Relaxed surfaces of Ga4SnSb2Se (I-42m)

Miller indices refer to the conventional cell with roughly a = 6.1 Å, c = 12.3 Å. A slab's termination, or an adsorbate's site, needn't be the most stable one. Unless it was free, the lattice is the bulk crystal's, which may come from another functional.

A (110) slab (12 Ga, 6 Sb, 3 Se and 3 Sn atoms), relaxed in r2SCAN+rVV10 with the first 8 atoms held:
24
Lattice="7.3945 0 0 -2.4744 6.9682 0 0 0 24.9657" pbc="T T F"
Sn 0 0 11.405
Ga 2.449 0.909 11.405
Se 2.46 3.484 11.405
Ga 4.883 4.356 11.405
Sb 3.697 0 13.538
Sb -1.237 3.484 13.538
Ga 1.254 4.336 13.515
Ga 6.189 0.852 13.561
Sn 2.099 3.739 6.642
Se 7.348 0.033 7.203
Ga 2.127 1.232 7.573
Ga 4.471 4.551 7.573
Ga 1.34 4.275 9.186
Ga 6.176 0.861 9.265
Sb -1.209 3.482 9.262
Sb 1.235 6.942 9.262
Sn 2.516 3.445 15.592
Se -2.459 6.958 15.688
Ga 2.486 0.842 15.756
Ga 4.958 4.343 15.756
Ga 5.766 1.15 17.191
Ga 0.941 4.557 17.29
Sb 3.542 0.065 18.079
Sb 6.044 3.609 18.079

A (102) slab (20 Ga, 10 Sb, 5 Se and 5 Sn atoms), relaxed in r2SCAN+rVV10:
40
Lattice="6.0318 0 0 0 17.0728 0 0 0 22.8872" pbc="T T F"
Sn 2.887 6.386 6.584
Sb 2.893 2.076 6.871
Sb 2.863 10.805 6.86
Se 3.046 14.931 7.308
Ga 4.123 8.58 7.505
Ga 4.199 4.311 7.597
Ga 4.29 12.784 7.744
Ga 4.126 17.06 7.817
Ga 1.659 6.343 8.98
Ga 1.669 2.174 9.248
Sb 0.12 8.536 9.189
Ga 1.673 10.684 9.245
Se 0.12 4.229 9.258
Sb 0.149 0.012 9.407
Sn 0.196 12.817 9.438
Ga 1.682 14.947 9.432
Sb 3.112 6.411 11.241
Ga 4.646 4.259 11.32
Sn 3.101 2.143 11.444
Ga 4.632 8.578 11.363
Se 3.147 10.68 11.444
Ga 4.632 12.782 11.524
Ga 4.646 0.028 11.567
Sb 3.112 14.949 11.646
Sn 0.196 8.542 13.449
Sb 0.149 4.275 13.48
Ga 1.682 6.412 13.455
Se 0.12 0.057 13.629
Ga 1.669 2.113 13.639
Ga 1.673 10.676 13.643
Sb 0.12 12.824 13.698
Ga 1.659 15.016 13.908
Ga 4.126 4.299 15.071
Ga 4.29 8.576 15.143
Ga 4.199 17.048 15.29
Ga 4.123 12.78 15.383
Se 3.046 6.428 15.579
Sb 2.893 2.211 16.016
Sb 2.863 10.555 16.027
Sn 2.887 14.973 16.303

A (211) slab (16 Ga, 8 Sb, 4 Se and 4 Sn atoms), relaxed in r2SCAN+rVV10 with the first 12 atoms held:
32
Lattice="7.3945 0 0 0.0143 11.2891 0 0 0 24.4954" pbc="T T F"
Ga 4.897 7.256 10.444
Se 2.474 8.063 10.774
Ga 3.728 3.235 11.131
Sb 1.237 4.032 11.432
Ga 2.463 10.447 11.747
Sn 0 0 12.09
Ga 1.268 6.478 12.405
Sb 6.172 7.257 12.748
Ga 7.357 2.419 13.077
Se 4.934 3.226 13.406
Ga 6.203 9.686 13.764
Sb 3.712 10.483 14.065
Sb 0.953 5.656 7.141
Ga 3.002 4.284 7.855
Se 7.272 1.638 8.113
Ga 2.27 1.942 8.299
Sb 5.962 8.896 8.56
Ga 0.809 7.611 8.883
Ga 7.371 3.991 9.049
Sn 4.936 4.833 9.49
Ga 6.309 11.23 9.747
Sb 3.758 0.735 10.098
Ga 5.008 5.552 14.547
Sn 2.446 6.361 14.779
Ga 4.002 1.64 15.143
Sb 1.432 2.366 15.316
Ga 2.011 8.895 15.257
Ga 0.723 4.768 15.961
Se 7.257 9.719 16.067
Ga 6.967 0.908 16.448
Sb 5.794 4.979 17.03
Sn 4.951 2.186 17.597

A (101) slab (12 Ga, 6 Sb, 3 Se and 3 Sn atoms), relaxed in r2SCAN+rVV10 with the first 10 atoms held:
24
Lattice="6.0318 0 0 -3.0159 6.7515 0 0 0 29.7957" pbc="T T F"
Sb 3.016 0.008 11.863
Ga 1.492 4.697 12.537
Se 0 2.71 13.212
Ga 1.492 0.723 13.887
Sb 3.016 5.412 14.561
Ga -1.492 3.364 15.206
Sn 3.016 1.363 15.91
Ga 1.524 6.113 16.614
Sb 0 4.065 17.259
Ga 1.492 2.003 17.933
Ga 3.337 1.216 7.729
Se -0.115 5.348 7.837
Ga 1.178 3.561 8.894
Sb -0.099 1.279 8.989
Ga -1.485 6.078 9.779
Sn 3.106 4.049 10.562
Ga 4.61 1.997 11.185
Se 5.971 0.046 18.57
Ga -1.598 4.831 19.227
Sb 3.003 2.753 20.025
Ga 4.692 0.654 20.753
Sn -0.255 5.657 21.319
Ga 0.977 3.133 21.758
Sb 0.596 0.636 22.633

A (100) slab (16 Ga, 8 Sb, 4 Se and 4 Sn atoms), relaxed in r2SCAN+rVV10:
32
Lattice="6.0318 0 0 0 12.081 0 0 0 26.376" pbc="T T F"
Ga 2.468 4.285 7.712
Ga 3.871 2.199 8.07
Sb 5.396 8.472 8.358
Se 3.03 0.006 8.633
Sb 0.264 3.12 8.708
Sn 3.345 6.487 8.931
Ga 4.508 10.405 10.008
Ga 1.204 7.608 10.108
Ga 1.614 1.378 10.21
Ga 4.708 4.625 10.282
Sn 5.991 11.94 11.573
Sb 3.123 3.006 11.687
Sb 2.9 9.035 11.654
Se 0.079 6.046 11.806
Ga 4.621 1.425 13.183
Ga 1.577 4.515 13.189
Ga 4.427 7.466 13.193
Ga 1.439 10.555 13.187
Se 2.937 0.006 14.57
Sb 0.116 2.994 14.722
Sb 5.924 9.046 14.689
Sn 3.056 5.899 14.803
Ga 4.34 10.665 16.094
Ga 1.402 7.418 16.166
Ga 1.812 1.568 16.268
Ga 4.539 4.365 16.368
Sn 5.702 0.446 17.445
Se 6.017 6.046 17.743
Sb 2.752 9.16 17.668
Sb 3.652 2.432 18.017
Ga 5.177 8.24 18.306
Ga 0.548 10.326 18.664
